Relaxed structures from a DFT study of BO adsorbed on Co/Si-terminated CoSi(100)

They can include metastable forms and reference structures, such as a clean host or a free molecule. Learned potentials proposed many of the starting structures, and made any amorphous part.

A slab (BCo48OSi48), relaxed in rev-vdW-DF2 with the first 48 atoms held:
98
Lattice="12.4992 0 0 -3.1248 9.3744 0 0 0 22.5" pbc="T T F"
Co 0 2.219 6
Co 6.25 2.219 6
Co 3.125 5.344 6
Co 9.374 5.344 6
Co 0 8.469 6
Co 6.25 8.469 6
Si 0.983 0 6.055
Si 7.232 0 6.055
Si 4.107 3.125 6.055
Si 10.357 3.125 6.055
Si 0.983 6.25 6.055
Si 7.232 6.25 6.055
Si 4.687 0.58 6.874
Si 10.937 0.58 6.874
Co 2.468 1.562 6.929
Co 8.718 1.562 6.929
Si 1.562 3.704 6.874
Si 7.812 3.704 6.874
Co -0.657 4.687 6.929
Co 5.593 4.687 6.929
Si -1.562 6.829 6.874
Si 4.687 6.829 6.874
Co 2.468 7.812 6.929
Co 8.718 7.812 6.929
Co 4.687 2.468 8.21
Co 10.937 2.468 8.21
Co 1.562 5.593 8.21
Co 7.812 5.593 8.21
Co -1.562 8.718 8.21
Co 4.687 8.718 8.21
Si 0.58 1.562 8.264
Si 6.829 1.562 8.264
Si 3.704 4.687 8.264
Si 9.954 4.687 8.264
Si 0.58 7.812 8.264
Si 6.829 7.812 8.264
Co 5.344 0 9.139
Co 11.594 0 9.139
Si 3.125 0.983 9.084
Si 9.374 0.983 9.084
Co 2.219 3.125 9.139
Co 8.469 3.125 9.139
Si 0 4.107 9.084
Si 6.25 4.107 9.084
Co -0.906 6.25 9.139
Co 5.344 6.25 9.139
Si 3.125 7.232 9.084
Si 9.374 7.232 9.084
Co 0.01 2.221 10.428
Co 6.262 2.218 10.428
Co 3.137 5.341 10.428
Co 9.384 5.339 10.416
Co 0.018 8.472 10.42
Co 6.263 8.463 10.43
Si 0.987 0 10.483
Si 4.108 3.125 10.495
Si 10.359 3.123 10.496
Si 7.235 6.243 10.499
Si 0.981 6.253 10.494
Si 4.107 9.373 10.493
Si 4.694 0.569 11.309
Si 10.948 0.562 11.308
Co 2.483 1.539 11.309
Co 8.736 1.534 11.312
Si 1.562 3.691 11.313
Si 7.824 3.699 11.306
Co -0.646 4.672 11.321
Co 5.618 4.661 11.316
Si -1.549 6.823 11.291
Si 4.692 6.817 11.307
Co 2.481 7.787 11.313
Co 8.734 7.782 11.31
Co 4.731 2.492 12.614
Co 10.99 2.475 12.615
Co 1.603 5.61 12.603
Co 7.885 5.622 12.634
Co -1.518 8.733 12.585
Co 4.731 8.737 12.609
Si 0.613 1.535 12.846
Si 6.856 1.544 12.842
Si 3.727 4.668 12.835
Si 6.851 7.79 12.837
Si 10 4.646 12.854
Si 0.605 7.78 12.884
Co 2.204 3.07 13.419
Co 8.468 3.067 13.404
Co 5.333 6.193 13.415
Co 2.207 9.323 13.414
Co 8.478 9.295 13.424
Si 3.217 0.937 13.471
Si 9.475 0.936 13.469
Si 0.09 4.083 13.519
Si 6.356 4.07 13.473
Co -0.895 6.15 13.456
Si 3.213 7.196 13.474
Si 9.506 7.183 13.468
B -1.234 6.434 15.308
O -1.5 6.656 16.485

A slab (BCo48OSi48), relaxed in rev-vdW-DF2 with the first 48 atoms held:
98
Lattice="12.4992 0 0 -3.1248 9.3744 0 0 0 22.5" pbc="T T F"
Co 0 2.219 6
Co 6.25 2.219 6
Co 3.125 5.344 6
Co 9.374 5.344 6
Co 0 8.469 6
Co 6.25 8.469 6
Si 0.983 0 6.055
Si 7.232 0 6.055
Si 4.107 3.125 6.055
Si 10.357 3.125 6.055
Si 0.983 6.25 6.055
Si 7.232 6.25 6.055
Si 4.687 0.58 6.874
Si 10.937 0.58 6.874
Co 2.468 1.562 6.929
Co 8.718 1.562 6.929
Si 1.562 3.704 6.874
Si 7.812 3.704 6.874
Co -0.657 4.687 6.929
Co 5.593 4.687 6.929
Si -1.562 6.829 6.874
Si 4.687 6.829 6.874
Co 2.468 7.812 6.929
Co 8.718 7.812 6.929
Co 4.687 2.468 8.21
Co 10.937 2.468 8.21
Co 1.562 5.593 8.21
Co 7.812 5.593 8.21
Co -1.562 8.718 8.21
Co 4.687 8.718 8.21
Si 0.58 1.562 8.264
Si 6.829 1.562 8.264
Si 3.704 4.687 8.264
Si 9.954 4.687 8.264
Si 0.58 7.812 8.264
Si 6.829 7.812 8.264
Co 5.344 0 9.139
Co 11.594 0 9.139
Si 3.125 0.983 9.084
Si 9.374 0.983 9.084
Co 2.219 3.125 9.139
Co 8.469 3.125 9.139
Si 0 4.107 9.084
Si 6.25 4.107 9.084
Co -0.906 6.25 9.139
Co 5.344 6.25 9.139
Si 3.125 7.232 9.084
Si 9.374 7.232 9.084
Co 0.008 2.22 10.411
Co 6.254 2.212 10.437
Co 3.143 5.348 10.425
Co 9.375 5.34 10.426
Co 0.025 8.474 10.416
Co 6.262 8.471 10.421
Si 0.985 0.002 10.468
Si 4.101 3.112 10.521
Si 10.35 3.127 10.479
Si 7.226 6.25 10.507
Si 0.987 6.262 10.49
Si 4.111 9.372 10.508
Si 4.697 0.569 11.317
Si 10.95 0.565 11.305
Co 8.739 1.527 11.334
Si 1.577 3.729 11.271
Si 7.816 3.685 11.31
Co -0.64 4.663 11.294
Co 5.606 4.652 11.32
Si -1.569 6.787 11.293
Si 4.705 6.826 11.304
Co 2.501 7.793 11.314
Co 8.71 7.798 11.33
Co 2.488 1.518 11.356
Co -1.511 8.669 12.518
Co 10.955 2.493 12.582
Co 1.615 5.648 12.608
Co 7.861 5.602 12.624
Co 4.778 8.742 12.638
Si 0.569 1.665 12.701
Co 4.712 2.466 12.661
Si 9.983 4.662 12.841
Si 0.606 7.803 12.829
Si 6.85 1.535 12.856
Si 3.751 4.695 12.883
Si 6.928 7.823 12.936
Co 2.208 3.129 13.331
Co 8.466 3.055 13.419
Co -0.921 6.189 13.412
Co 5.368 6.216 13.389
Co 2.203 9.318 13.425
Si 9.524 0.94 13.51
Si 0.101 4.097 13.456
Si 6.338 4.063 13.475
Si 3.246 7.204 13.47
Si 9.473 7.178 13.51
Co 8.668 9.345 13.491
Si 3.179 0.903 13.612
B 0.907 0.119 14.474
O 2.058 0.485 15.022

A slab (BCo48OSi48), relaxed in rev-vdW-DF2 with the first 48 atoms held:
98
Lattice="12.4992 0 0 -3.1248 9.3744 0 0 0 22.5" pbc="T T F"
Co 0 2.219 6
Co 6.25 2.219 6
Co 3.125 5.344 6
Co 9.374 5.344 6
Co 0 8.469 6
Co 6.25 8.469 6
Si 0.983 0 6.055
Si 7.232 0 6.055
Si 4.107 3.125 6.055
Si 10.357 3.125 6.055
Si 0.983 6.25 6.055
Si 7.232 6.25 6.055
Si 4.687 0.58 6.874
Si 10.937 0.58 6.874
Co 2.468 1.562 6.929
Co 8.718 1.562 6.929
Si 1.562 3.704 6.874
Si 7.812 3.704 6.874
Co -0.657 4.687 6.929
Co 5.593 4.687 6.929
Si -1.562 6.829 6.874
Si 4.687 6.829 6.874
Co 2.468 7.812 6.929
Co 8.718 7.812 6.929
Co 4.687 2.468 8.21
Co 10.937 2.468 8.21
Co 1.562 5.593 8.21
Co 7.812 5.593 8.21
Co -1.562 8.718 8.21
Co 4.687 8.718 8.21
Si 0.58 1.562 8.264
Si 6.829 1.562 8.264
Si 3.704 4.687 8.264
Si 9.954 4.687 8.264
Si 0.58 7.812 8.264
Si 6.829 7.812 8.264
Co 5.344 0 9.139
Co 11.594 0 9.139
Si 3.125 0.983 9.084
Si 9.374 0.983 9.084
Co 2.219 3.125 9.139
Co 8.469 3.125 9.139
Si 0 4.107 9.084
Si 6.25 4.107 9.084
Co -0.906 6.25 9.139
Co 5.344 6.25 9.139
Si 3.125 7.232 9.084
Si 9.374 7.232 9.084
Co 0.011 2.217 10.424
Co 6.261 2.219 10.424
Co 3.142 5.343 10.426
Co 9.387 5.349 10.42
Co 0.011 8.466 10.422
Co 6.26 8.466 10.428
Si 7.23 0 10.492
Si 4.109 3.124 10.496
Si 10.358 3.13 10.493
Si 0.98 6.253 10.494
Si 7.235 6.251 10.499
Si -2.142 9.361 10.498
Si 4.691 0.567 11.303
Si 10.936 0.582 11.291
Co 2.484 1.526 11.31
Co 8.728 1.545 11.302
Si 1.573 3.684 11.303
Si 7.82 3.707 11.299
Co -0.638 4.662 11.319
Co 5.62 4.667 11.312
Si -1.552 6.805 11.325
Si 4.693 6.821 11.307
Co 2.481 7.786 11.311
Co 8.723 7.792 11.316
Co 4.733 2.487 12.611
Co 10.99 2.498 12.611
Co 1.624 5.602 12.593
Co 7.882 5.637 12.628
Co -1.548 8.688 12.613
Co 4.726 8.745 12.61
Si 0.623 1.532 12.849
Si 6.86 1.553 12.85
Si 3.742 4.667 12.838
Si 9.999 4.689 12.857
Si 0.609 7.779 12.886
Si 6.845 7.809 12.855
Co 2.231 3.057 13.402
Co 8.466 3.089 13.395
Co 5.335 6.199 13.415
Co 2.21 9.325 13.404
Co 8.438 9.365 13.388
Si 3.214 0.918 13.464
Si 9.456 0.967 13.454
Si 0.131 4.036 13.495
Si 6.356 4.079 13.466
Co -0.817 6.1 13.467
Si 3.215 7.198 13.471
Si 9.349 7.255 13.586
B -1.731 6.445 15.008
O 9.632 6.924 15.414

A slab (BCo48OSi48), relaxed in rev-vdW-DF2 with the first 48 atoms held:
98
Lattice="12.4992 0 0 -3.1248 9.3744 0 0 0 22.5" pbc="T T F"
Co 0 2.219 6
Co 6.25 2.219 6
Co 3.125 5.344 6
Co 9.374 5.344 6
Co 0 8.469 6
Co 6.25 8.469 6
Si 0.983 0 6.055
Si 7.232 0 6.055
Si 4.107 3.125 6.055
Si 10.357 3.125 6.055
Si 0.983 6.25 6.055
Si 7.232 6.25 6.055
Si 4.687 0.58 6.874
Si 10.937 0.58 6.874
Co 2.468 1.562 6.929
Co 8.718 1.562 6.929
Si 1.562 3.704 6.874
Si 7.812 3.704 6.874
Co -0.657 4.687 6.929
Co 5.593 4.687 6.929
Si -1.562 6.829 6.874
Si 4.687 6.829 6.874
Co 2.468 7.812 6.929
Co 8.718 7.812 6.929
Co 4.687 2.468 8.21
Co 10.937 2.468 8.21
Co 1.562 5.593 8.21
Co 7.812 5.593 8.21
Co -1.562 8.718 8.21
Co 4.687 8.718 8.21
Si 0.58 1.562 8.264
Si 6.829 1.562 8.264
Si 3.704 4.687 8.264
Si 9.954 4.687 8.264
Si 0.58 7.812 8.264
Si 6.829 7.812 8.264
Co 5.344 0 9.139
Co 11.594 0 9.139
Si 3.125 0.983 9.084
Si 9.374 0.983 9.084
Co 2.219 3.125 9.139
Co 8.469 3.125 9.139
Si 0 4.107 9.084
Si 6.25 4.107 9.084
Co -0.906 6.25 9.139
Co 5.344 6.25 9.139
Si 3.125 7.232 9.084
Si 9.374 7.232 9.084
Co 0.013 2.219 10.424
Co 6.265 2.219 10.427
Co 3.138 5.341 10.428
Co 9.373 5.34 10.441
Co 0.01 8.464 10.423
Co 6.26 8.462 10.425
Si 7.232 0.001 10.485
Si 4.108 3.126 10.49
Si 10.359 3.127 10.497
Si 0.985 6.247 10.492
Si 7.232 6.245 10.498
Si -2.143 9.373 10.492
Si 4.691 0.563 11.302
Si 10.947 0.584 11.291
Co 2.482 1.536 11.31
Co 8.737 1.538 11.302
Si 1.572 3.696 11.304
Si 7.826 3.7 11.302
Co -0.634 4.663 11.311
Co 5.618 4.667 11.316
Si -1.555 6.82 11.304
Si 4.694 6.813 11.313
Co 2.486 7.784 11.309
Co 8.736 7.778 11.326
Co 4.722 2.475 12.598
Co 10.988 2.491 12.617
Co 1.618 5.618 12.613
Co -1.51 8.743 12.607
Co 4.72 8.743 12.601
Co 7.878 5.624 12.708
Si 6.869 1.525 12.841
Si 0.615 1.55 12.849
Si 3.742 4.679 12.847
Si 10.012 4.66 12.85
Si 0.612 7.799 12.838
Si 6.834 7.863 12.764
Co 2.22 3.078 13.405
Co 8.451 3.083 13.406
Si 6.314 3.986 13.426
Co -0.902 6.201 13.405
Co 5.361 6.203 13.439
Co 2.212 9.32 13.41
Co 8.459 9.334 13.393
Si 3.217 0.943 13.478
Si 9.466 0.96 13.475
Si 0.106 4.077 13.48
Si 3.219 7.202 13.477
Si 9.492 7.21 13.492
B 7.249 5.991 14.496
O 6.846 6.244 15.649

A slab (BCo48OSi48), relaxed in rev-vdW-DF2 with the first 48 atoms held:
98
Lattice="12.4992 0 0 -3.1248 9.3744 0 0 0 22.5" pbc="T T F"
Co 0 2.219 6
Co 6.25 2.219 6
Co 3.125 5.344 6
Co 9.374 5.344 6
Co 0 8.469 6
Co 6.25 8.469 6
Si 0.983 0 6.055
Si 7.232 0 6.055
Si 4.107 3.125 6.055
Si 10.357 3.125 6.055
Si 0.983 6.25 6.055
Si 7.232 6.25 6.055
Si 4.687 0.58 6.874
Si 10.937 0.58 6.874
Co 2.468 1.562 6.929
Co 8.718 1.562 6.929
Si 1.562 3.704 6.874
Si 7.812 3.704 6.874
Co -0.657 4.687 6.929
Co 5.593 4.687 6.929
Si -1.562 6.829 6.874
Si 4.687 6.829 6.874
Co 2.468 7.812 6.929
Co 8.718 7.812 6.929
Co 4.687 2.468 8.21
Co 10.937 2.468 8.21
Co 1.562 5.593 8.21
Co 7.812 5.593 8.21
Co -1.562 8.718 8.21
Co 4.687 8.718 8.21
Si 0.58 1.562 8.264
Si 6.829 1.562 8.264
Si 3.704 4.687 8.264
Si 9.954 4.687 8.264
Si 0.58 7.812 8.264
Si 6.829 7.812 8.264
Co 5.344 0 9.139
Co 11.594 0 9.139
Si 3.125 0.983 9.084
Si 9.374 0.983 9.084
Co 2.219 3.125 9.139
Co 8.469 3.125 9.139
Si 0 4.107 9.084
Si 6.25 4.107 9.084
Co -0.906 6.25 9.139
Co 5.344 6.25 9.139
Si 3.125 7.232 9.084
Si 9.374 7.232 9.084
Co 0.018 2.223 10.42
Co 6.262 2.214 10.43
Co 3.137 5.343 10.428
Co 9.385 5.346 10.428
Co 0.012 8.466 10.428
Co 6.259 8.464 10.416
Si 0.981 0.003 10.494
Si 4.107 3.123 10.493
Si 10.361 3.125 10.483
Si 0.983 6.25 10.495
Si 7.234 6.248 10.496
Si 4.11 9.367 10.499
Si 4.692 0.567 11.307
Si 10.95 0.573 11.291
Co 2.481 1.538 11.313
Co 8.734 1.533 11.31
Si 1.569 3.694 11.309
Si 7.824 3.687 11.308
Co -0.642 4.664 11.309
Co 5.611 4.659 11.312
Si -1.563 6.816 11.313
Si 4.699 6.823 11.306
Co 2.493 7.786 11.316
Co 8.728 7.797 11.321
Co 4.731 2.487 12.609
Co 10.982 2.483 12.585
Co 1.607 5.616 12.614
Co 7.865 5.6 12.615
Co -1.522 8.735 12.603
Co 4.76 8.747 12.634
Si 6.851 1.54 12.837
Si 3.731 4.669 12.842
Si 9.987 4.66 12.846
Si 0.602 7.793 12.835
Si 0.605 1.53 12.884
Si 6.875 7.771 12.855
Co 8.478 3.046 13.424
Co 2.207 3.074 13.414
Co -0.921 6.194 13.419
Co 5.343 6.191 13.404
Co 2.208 9.318 13.415
Si 3.213 0.946 13.474
Si 9.506 0.933 13.468
Si 0.092 4.062 13.471
Si 6.35 4.061 13.469
Si 3.231 7.195 13.473
Si 9.464 7.209 13.519
Co 8.479 9.276 13.456
B 11.269 0.196 15.306
O 11.005 0.428 16.483
